Relaxed crystal structures

Pb5Hf4ZrO15 (R3c), relaxed in r2SCAN:
{"group": "R3c", "cell": {"a": 5.85, "c": 72.44}, "sites": [["Pb", "6a", 0, 0, 0.0574], ["Pb", "6a", 0, 0, 0.2573], ["Pb", "6a", 0, 0, 0.4574], ["Pb", "6a", 0, 0, 0.6573], ["Pb", "6a", 0, 0, 0.8574], ["Zr", "6a", 0, 0, 0.0029], ["Hf", "6a", 0, 0, 0.2029], ["Hf", "6a", 0, 0, 0.4028], ["Hf", "6a", 0, 0, 0.6027], ["Hf", "6a", 0, 0, 0.8026], ["O", "18b", 0.8611, 0.6501, 0.0166], ["O", "18b", 0.8599, 0.6516, 0.2166], ["O", "18b", 0.8595, 0.6517, 0.4165], ["O", "18b", 0.8601, 0.6519, 0.6164], ["O", "18b", 0.8629, 0.6528, 0.8164]]}

Pb5Hf4ZrO15 (R3c), relaxed in r2SCANh:
{"group": "R3c", "cell": {"a": 5.848, "c": 72.492}, "sites": [["Pb", "6a", 0, 0, 0.0574], ["Pb", "6a", 0, 0, 0.2573], ["Pb", "6a", 0, 0, 0.4574], ["Pb", "6a", 0, 0, 0.6573], ["Pb", "6a", 0, 0, 0.8574], ["Zr", "6a", 0, 0, 0.0025], ["Hf", "6a", 0, 0, 0.2025], ["Hf", "6a", 0, 0, 0.4024], ["Hf", "6a", 0, 0, 0.6023], ["Hf", "6a", 0, 0, 0.8022], ["O", "18b", 0.8505, 0.6492, 0.0161], ["O", "18b", 0.8495, 0.6505, 0.216], ["O", "18b", 0.8492, 0.6506, 0.4159], ["O", "18b", 0.8498, 0.6508, 0.6159], ["O", "18b", 0.8522, 0.6516, 0.8158]]}

Pb5Hf4ZrO15 (R-3), relaxed in r2SCAN:
{"group": "R-3", "cell": {"a": 5.508, "c": 99.512}, "sites": [["Pb", "6c", 0, 0, 0.0776], ["Pb", "6c", 0, 0, 0.2777], ["Pb", "6c", 0, 0, 0.4777], ["Pb", "6c", 0, 0, 0.6776], ["Pb", "6c", 0, 0, 0.8775], ["Hf", "6c", 0, 0, 0.0331], ["Zr", "6c", 0, 0, 0.2331], ["Hf", "6c", 0, 0, 0.4332], ["Hf", "6c", 0, 0, 0.6332], ["Hf", "6c", 0, 0, 0.8332], ["O", "18f", 0.6679, 0.9739, 0.0444], ["O", "18f", 0.6657, 0.974, 0.2445], ["O", "18f", 0.6703, 0.9761, 0.4446], ["O", "18f", 0.6679, 0.9737, 0.6446], ["O", "18f", 0.6679, 0.9737, 0.8445]]}

Pb5ThHf4O15 (R3c), relaxed in r2SCAN:
{"group": "R3c", "cell": {"a": 5.927, "c": 73.773}, "sites": [["Pb", "6a", 0, 0, 0.0584], ["Pb", "6a", 0, 0, 0.2568], ["Pb", "6a", 0, 0, 0.4561], ["Pb", "6a", 0, 0, 0.6585], ["Pb", "6a", 0, 0, 0.8593], ["Th", "6a", 0, 0, 0.0029], ["Hf", "6a", 0, 0, 0.2043], ["Hf", "6a", 0, 0, 0.4033], ["Hf", "6a", 0, 0, 0.6024], ["Hf", "6a", 0, 0, 0.801], ["O", "18b", 0.8799, 0.6293, 0.0181], ["O", "18b", 0.8669, 0.651, 0.2176], ["O", "18b", 0.8637, 0.6516, 0.4166], ["O", "18b", 0.8706, 0.6516, 0.6153], ["O", "18b", 0.8894, 0.662, 0.8145]]}

Pb5HfSi4O15 (P1), relaxed in r2SCAN:
{"group": "P1", "cell": {"a": 5.523, "b": 5.346, "c": 15.969, "alpha": 89.71, "beta": 84.8, "gamma": 119.24}, "sites": [["Hf", "1a", -0.0975, -0.0662, 0.0209], ["Si", "1a", 0.1987, 0.6072, 0.1342], ["Si", "1a", 0.1369, 0.5689, 0.3383], ["Si", "1a", 0.7087, 0.85, 0.5938], ["Si", "1a", 0.5907, 0.2575, 0.9285], ["Pb", "1a", 0.5396, 0.2788, 0.1411], ["Pb", "1a", 0.79, 0.9126, 0.2933], ["Pb", "1a", 0.4137, 0.207, 0.4733], ["Pb", "1a", 1.0108, 0.4998, 0.6424], ["Pb", "1a", 0.4537, 0.686, 0.8128], ["O", "1a", 0.5222, 0.8324, 0.0999], ["O", "1a", 0.014, 0.7636, 0.125], ["O", "1a", 0.073, 0.3076, 0.087], ["O", "1a", 0.1908, 0.5267, 0.2332], ["O", "1a", 0.8473, 0.2829, 0.369], ["O", "1a", 0.4084, 0.5946, 0.3769], ["O", "1a", 0.1229, 0.863, 0.3463], ["O", "1a", 0.9781, 0.1547, 0.5575], ["O", "1a", 0.4185, 0.827, 0.5696], ["O", "1a", 0.7459, 0.5806, 0.5593], ["O", "1a", 0.715, 0.8404, 0.6967], ["O", "1a", 0.6465, 0.4221, 0.8391], ["O", "1a", 0.2611, 0.0367, 0.9565], ["O", "1a", 0.7535, 0.0698, 0.9293], ["O", "1a", 0.6913, 0.488, 1.0041]]}

Pb5Hf4ZrO15 (R3m), relaxed in r2SCAN:
{"group": "R3m", "cell": {"a": 5.864, "c": 36.422}, "sites": [["Pb", "3a", 0, 0, 0.1148], ["Pb", "3a", 0, 0, 0.3147], ["Pb", "3a", 0, 0, 0.5146], ["Pb", "3a", 0, 0, 0.7149], ["Pb", "3a", 0, 0, 0.9148], ["Zr", "3a", 0, 0, 0.0047], ["Hf", "3a", 0, 0, 0.2043], ["Hf", "3a", 0, 0, 0.4047], ["Hf", "3a", 0, 0, 0.6041], ["Hf", "3a", 0, 0, 0.8045], ["O", "9b", 0.1756, 0.3512, 0.0317], ["O", "9b", 0.1746, 0.3492, 0.2312], ["O", "9b", 0.1748, 0.3496, 0.4315], ["O", "9b", 0.1742, 0.3484, 0.6312], ["O", "9b", 0.1747, 0.3494, 0.8314]]}
